Relaxed structures from a DFT study of a free-standing 1.31 nm diameter [111] nanowire of Ag (Fm-3m); 55 atoms per repeat

They can include metastable forms, forms that only their symmetry keeps from distorting, and reference structures, such as a clean host or a free molecule. Many lattices were held, and may come from another functional.

A wire (55 Ag atoms), relaxed in PBEsol:
55
Lattice="7.1102 0 0 0 23.1 0 0 -11.55 20.0052" pbc="T F F"
Ag 4.801 4.192 4.435
Ag 0 5.775 4.389
Ag 2.31 7.358 4.435
Ag 0.011 3.31 5.733
Ag 2.38 4.895 5.68
Ag 4.73 6.655 5.681
Ag 7.099 8.24 5.733
Ag 4.801 1.745 5.848
Ag 2.31 9.805 5.848
Ag 2.38 2.472 7.079
Ag 4.73 9.078 7.079
Ag 0 0.913 7.196
Ag 4.707 4.151 7.19
Ag 0 5.775 7.166
Ag 2.403 7.399 7.19
Ag 0 10.637 7.196
Ag 2.31 0.162 8.59
Ag 4.73 1.592 8.604
Ag 0 3.319 8.584
Ag 2.363 4.95 8.574
Ag 4.747 6.6 8.574
Ag 0 8.231 8.584
Ag 2.38 9.958 8.604
Ag 4.801 11.388 8.59
Ag 7.099 0.845 10.003
Ag 2.403 2.528 10.003
Ag 4.747 4.125 10.003
Ag 0 5.775 10.003
Ag 2.363 7.425 10.003
Ag 4.707 9.022 10.003
Ag 0.011 10.705 10.003
Ag 2.31 0.162 11.416
Ag 4.73 1.592 11.401
Ag 0 3.319 11.421
Ag 2.363 4.95 11.431
Ag 4.747 6.6 11.432
Ag 0 8.231 11.421
Ag 2.38 9.958 11.401
Ag 4.801 11.388 11.416
Ag 0 0.913 12.81
Ag 4.707 4.151 12.815
Ag 0 5.775 12.839
Ag 2.403 7.399 12.815
Ag 0 10.637 12.81
Ag 2.38 2.472 12.926
Ag 4.73 9.078 12.926
Ag 4.801 1.745 14.157
Ag 2.31 9.805 14.157
Ag 0.011 3.31 14.272
Ag 2.38 4.895 14.325
Ag 4.73 6.655 14.325
Ag 7.099 8.24 14.272
Ag 4.801 4.192 15.57
Ag 0 5.775 15.617
Ag 2.31 7.358 15.57

A wire (55 Ag atoms), relaxed in r2SCAN:
55
Lattice="7.1102 0 0 0 23.1 0 0 -11.55 20.0052" pbc="T F F"
Ag 4.792 4.164 4.347
Ag 0 5.775 4.295
Ag 2.318 7.386 4.347
Ag 2.378 4.884 5.611
Ag 4.732 6.666 5.612
Ag 0.017 3.263 5.652
Ag 7.093 8.287 5.652
Ag 4.792 1.682 5.779
Ag 2.318 9.868 5.78
Ag 2.378 2.417 7.035
Ag 4.732 9.132 7.036
Ag 0 0.831 7.149
Ag 4.71 4.124 7.143
Ag 0 5.775 7.118
Ag 2.4 7.426 7.143
Ag 0 10.718 7.149
Ag 2.318 0.071 8.57
Ag 4.732 1.527 8.578
Ag 0 3.276 8.56
Ag 2.364 4.937 8.552
Ag 4.746 6.612 8.552
Ag 0 8.274 8.56
Ag 2.378 10.023 8.579
Ag 4.792 11.479 8.57
Ag 7.093 0.751 10.003
Ag 2.4 2.472 10.002
Ag 4.746 4.1 10.003
Ag 0 5.775 10.003
Ag 2.364 7.45 10.003
Ag 4.71 9.078 10.003
Ag 0.017 10.799 10.003
Ag 2.318 0.071 11.435
Ag 4.732 1.527 11.426
Ag 0 3.276 11.445
Ag 0 8.274 11.445
Ag 2.378 10.023 11.427
Ag 4.792 11.479 11.435
Ag 2.364 4.938 11.453
Ag 4.746 6.613 11.454
Ag 0 0.832 12.856
Ag 4.71 4.124 12.863
Ag 0 5.775 12.887
Ag 2.4 7.426 12.862
Ag 0 10.719 12.856
Ag 2.378 2.418 12.969
Ag 4.732 9.133 12.97
Ag 4.792 1.682 14.225
Ag 2.318 9.868 14.226
Ag 0.017 3.263 14.353
Ag 2.378 4.884 14.393
Ag 4.732 6.666 14.394
Ag 7.093 8.287 14.353
Ag 4.792 4.164 15.658
Ag 0 5.775 15.71
Ag 2.318 7.386 15.658
